Relaxed surfaces of ReMo2W (Fm-3m)

Miller indices refer to the conventional cell with roughly a = 6.3 Å. A slab's termination, or an adsorbate's site, needn't be the most stable one. Unless it was free, the lattice is the bulk crystal's, which may come from another functional.

A (110) slab (14 Mo, 7 Re and 7 W atoms), relaxed in r2SCAN:
28
Lattice="4.4412 0 0 0 6.2808 0 0 0 28.0636" pbc="T T F"
Mo 2.221 1.565 7.395
Mo 2.221 4.716 7.395
Re 0 0 7.546
W 0 3.14 7.478
Re 2.221 3.14 9.548
W 2.221 0 9.574
Mo 0 1.582 9.577
Mo 0 4.699 9.577
Re 0 0 11.808
Mo 2.221 1.572 11.817
W 0 3.14 11.812
Mo 2.221 4.709 11.817
W 2.221 0 14.032
Mo 0 1.572 14.032
Re 2.221 3.14 14.032
Mo 0 4.708 14.032
Mo 2.221 1.572 16.246
Mo 2.221 4.709 16.246
Re 0 0 16.256
W 0 3.14 16.251
W 2.221 0 18.49
Mo 0 1.582 18.487
Re 2.221 3.14 18.515
Mo 0 4.699 18.487
Re 0 0 20.518
W 0 3.14 20.585
Mo 2.221 1.565 20.669
Mo 2.221 4.716 20.669

A (111) slab (8 Mo, 4 Re and 4 W atoms), relaxed in r2SCAN with the first 6 atoms held:
16
Lattice="4.4412 0 0 -2.2206 3.8462 0 0 0 28.3383" pbc="T T F"
Mo 0 0 11.903
Re 0 2.564 12.809
Mo 2.221 1.282 13.716
W 0 0 14.622
Mo 0 2.564 15.529
Re 2.221 1.282 16.436
W 0 2.564 7.651
Mo 2.221 1.282 8.363
Re 0 0 8.986
Mo 0 2.564 10.114
W 2.221 1.282 10.965
Mo 0 0 17.36
W 0 2.564 18.253
Mo 2.221 1.282 19.265
Re 0 0 19.969
Mo 0 2.564 20.742

A (211) slab (16 Mo, 8 Re and 8 W atoms), relaxed in r2SCAN:
32
Lattice="4.4412 0 0 0 10.8787 0 0 0 23.7144" pbc="T T F"
Mo 2.221 2.805 7.524
Mo 2.221 8.199 7.525
W 2.221 5.534 7.551
Re 2.221 0.078 7.653
W 0 1.861 8.616
Mo 0 4.585 8.624
Re 0 7.326 8.6
Mo 0 10 8.592
Re 2.221 3.577 9.915
Mo 2.221 6.311 9.919
W 2.221 9.024 9.933
Mo 2.221 0.89 9.956
Mo 0 2.72 11.178
W 0 5.428 11.166
Mo 0 8.148 11.176
Re 0 10.868 11.156
W 2.221 1.825 12.548
Mo 2.221 4.533 12.537
Mo 2.221 9.983 12.539
Re 2.221 7.264 12.558
Mo 0 0.942 13.795
Re 0 3.675 13.799
Mo 0 6.363 13.758
W 0 9.107 13.782
Mo 2.221 2.668 15.09
W 2.221 5.392 15.099
Mo 2.221 8.131 15.122
Re 2.221 10.805 15.115
Re 0 7.175 16.061
W 0 1.718 16.163
Mo 0 4.447 16.191
Mo 0 9.932 16.19

A (331) slab (32 Mo, 16 Re and 16 W atoms), relaxed in r2SCAN:
64
Lattice="4.4412 0 0 0 19.3587 0 0 0 26.2673" pbc="T T F"
W 0 2.876 7.607
Mo 2.221 1.437 7.865
Mo 0 11.087 7.887
Re 2.221 9.719 8.325
Re 0 19.258 8.28
Mo 0 8.074 8.509
Mo 2.221 17.824 8.491
W 2.221 6.639 8.884
W 0 16.26 8.95
Mo 0 5.041 9.154
Mo 2.221 14.763 9.235
Re 2.221 3.607 9.395
Re 0 13.17 9.547
Mo 2.221 11.787 9.815
Mo 0 2.013 9.902
W 0 10.185 10.231
W 2.221 0.501 10.26
Mo 2.221 8.649 10.614
Mo 0 18.303 10.642
Re 0 7.159 10.938
Re 2.221 16.83 10.964
Mo 2.221 5.609 11.298
Mo 0 15.289 11.337
W 0 4.092 11.631
W 2.221 13.79 11.667
Mo 2.221 2.57 12.034
Mo 0 12.242 12.035
Re 2.221 10.741 12.355
Re 0 1.016 12.454
Mo 0 9.174 12.772
Mo 2.221 18.865 12.795
W 2.221 7.659 13.121
W 0 17.303 13.146
Mo 0 6.097 13.472
Mo 2.221 15.788 13.495
Re 2.221 4.588 13.813
Re 0 14.222 13.912
Mo 0 3.033 14.234
Mo 2.221 12.72 14.232
W 2.221 1.511 14.637
W 0 11.172 14.601
Mo 2.221 9.674 14.931
Mo 0 19.353 14.97
Re 0 8.132 15.303
Re 2.221 17.803 15.33
Mo 2.221 6.66 15.625
Mo 0 16.314 15.653
W 0 5.103 16.007
W 2.221 14.777 16.036
Mo 2.221 3.59 16.365
Mo 0 13.176 16.452
Re 2.221 11.792 16.72
Re 0 1.997 16.873
Mo 0 10.2 17.032
Mo 2.221 0.563 17.113
W 2.221 8.703 17.317
W 0 18.323 17.384
Mo 0 7.138 17.777
Mo 2.221 16.889 17.759
Re 0 15.243 17.942
Re 2.221 5.705 17.988
Mo 0 4.167 18.403
Mo 2.221 13.875 18.38
W 2.221 2.728 18.661

A (311) slab (28 Mo, 14 Re and 14 W atoms), relaxed in r2SCAN:
56
Lattice="4.4412 0 0 0 14.7298 0 0 0 27.9961" pbc="T T F"
W 0 1.686 7.623
Mo 2.221 5.823 7.994
Mo 0 13.533 7.973
Re 2.221 3.333 8.433
Re 0 10.808 8.565
Mo 2.221 0.73 8.789
Mo 0 8.088 8.878
W 0 5.345 9.216
W 2.221 12.775 9.174
Mo 2.221 10.015 9.65
Mo 0 2.688 9.813
Re 2.221 7.342 10.097
Re 0 14.679 10.181
Mo 2.221 4.665 10.749
Mo 0 12.039 10.665
W 0 9.324 11.133
W 2.221 1.985 11.198
Mo 0 6.678 11.616
Mo 2.221 14.052 11.607
Re 2.221 11.36 12.049
Re 0 4.059 12.145
Mo 2.221 8.695 12.542
Mo 0 1.351 12.607
W 2.221 6.051 13.064
W 0 13.393 13.055
Mo 0 10.706 13.518
Mo 2.221 3.349 13.567
Re 2.221 0.67 13.998
Re 0 8.034 13.998
Mo 2.221 12.72 14.429
Mo 0 5.363 14.478
W 0 2.676 14.941
W 2.221 10.018 14.932
Mo 0 14.718 15.389
Mo 2.221 7.374 15.454
Re 2.221 4.709 15.948
Re 0 12.01 15.851
Mo 2.221 2.017 16.389
Mo 0 9.391 16.38
W 2.221 14.084 16.798
W 0 6.745 16.864
Mo 2.221 11.404 17.247
Mo 0 4.03 17.331
Re 0 1.39 17.815
Re 2.221 8.727 17.899
Mo 0 13.381 18.183
Mo 2.221 6.054 18.346
W 2.221 3.294 18.822
W 0 10.724 18.78
Mo 0 7.981 19.118
Mo 2.221 0.609 19.208
Re 0 5.26 19.431
Re 2.221 12.736 19.563
Mo 0 2.535 20.023
Mo 2.221 10.246 20.002
W 0 14.383 20.373

A (221) slab (20 Mo, 10 Re and 10 W atoms), relaxed in r2SCAN:
40
Lattice="4.4412 0 0 0 13.3236 0 0 0 25.208" pbc="T T F"
Mo 2.221 1.326 7.56
W 2.221 6.489 8.14
Re 0 0.027 8.169
Mo 0 5.106 8.545
Mo 2.221 11.757 8.533
Re 2.221 3.561 8.969
W 0 10.372 9.025
Mo 0 2.259 9.394
Mo 2.221 8.85 9.457
Re 0 7.473 9.791
W 2.221 0.712 10.007
Mo 2.221 5.912 10.498
Mo 0 12.578 10.572
W 0 4.461 11.006
Re 2.221 11.121 11.034
Mo 2.221 2.951 11.543
Mo 0 9.642 11.532
Re 0 1.51 12.024
W 2.221 8.146 12.009
Mo 0 6.674 12.527
Mo 2.221 13.311 12.681
Re 2.221 5.152 13.184
W 0 11.839 13.199
Mo 0 3.711 13.665
Mo 2.221 10.344 13.676
W 2.221 2.201 14.202
Re 0 8.864 14.174
Mo 2.221 7.407 14.636
Mo 0 0.75 14.71
W 0 5.95 15.201
Re 2.221 12.513 15.416
Mo 2.221 4.403 15.814
Mo 0 11.136 15.751
Re 0 3.1 16.239
W 2.221 9.614 16.183
Mo 2.221 1.556 16.663
Mo 0 8.228 16.675
Re 2.221 6.635 17.039
W 0 0.173 17.068
Mo 0 5.335 17.648

A (210) slab (32 Mo, 16 Re and 16 W atoms), relaxed in r2SCAN:
64
Lattice="7.6924 0 0 -2.5641 11.4671 0 0 0 25.9754" pbc="T T F"
Mo 2.467 4.031 7.541
Mo 3.761 6.962 7.538
W 6.315 0.611 8.25
W 1.359 6.281 8.192
Re 0.075 3.487 8.288
Re 2.589 9.088 8.283
Mo 3.897 -0.001 8.788
Mo 5.164 2.837 8.771
Mo -1.273 5.707 8.804
Mo 0.035 8.589 8.811
W 2.566 2.279 9.419
Re 3.865 5.136 9.373
W 5.129 8.03 9.437
Re -1.198 10.856 9.624
Mo -0.003 1.685 10.136
Mo 3.882 10.335 10.134
Mo 1.28 4.59 10.235
Mo 2.579 7.434 10.225
Re -0.01 6.906 10.844
Re 5.09 1.141 10.865
W 6.384 4.019 10.868
W 1.293 9.745 10.868
Mo 2.548 0.592 11.571
Mo 3.831 3.438 11.565
Mo 5.127 6.323 11.574
Mo -1.295 9.176 11.579
W 7.666 0.022 12.311
Re 1.264 2.858 12.287
W 2.565 5.726 12.308
Re 3.849 8.623 12.305
Mo 6.417 2.295 12.971
Mo -0.006 5.159 13.004
Mo 1.282 8.03 13.002
Mo 2.564 10.891 12.973
W 3.845 1.728 13.668
Re 5.147 4.596 13.688
W -1.256 7.432 13.664
Re -0.002 10.298 13.671
Mo 1.283 1.13 14.402
Mo 2.579 4.016 14.41
Mo 3.863 6.862 14.404
Mo 5.142 9.745 14.396
Re 6.42 0.547 15.132
W 0.027 3.434 15.108
Re 1.32 6.313 15.11
W 2.553 9.176 15.107
Mo 5.13 2.863 15.741
Mo 3.831 0.019 15.751
Mo -1.279 5.769 15.839
Mo -0.036 8.585 15.842
Re 5.044 8.065 16.351
W -1.283 10.89 16.538
Re 2.545 2.318 16.603
W 3.844 5.175 16.556
Mo -0.009 1.747 17.171
Mo 1.247 4.617 17.205
Mo 2.513 7.454 17.187
Mo 3.811 10.331 17.164
Re 6.336 3.967 17.687
W 0.095 6.843 17.726
Re 1.257 9.832 17.693
W 5.051 1.173 17.783
Mo 2.65 0.492 18.437
Mo 3.944 3.423 18.434
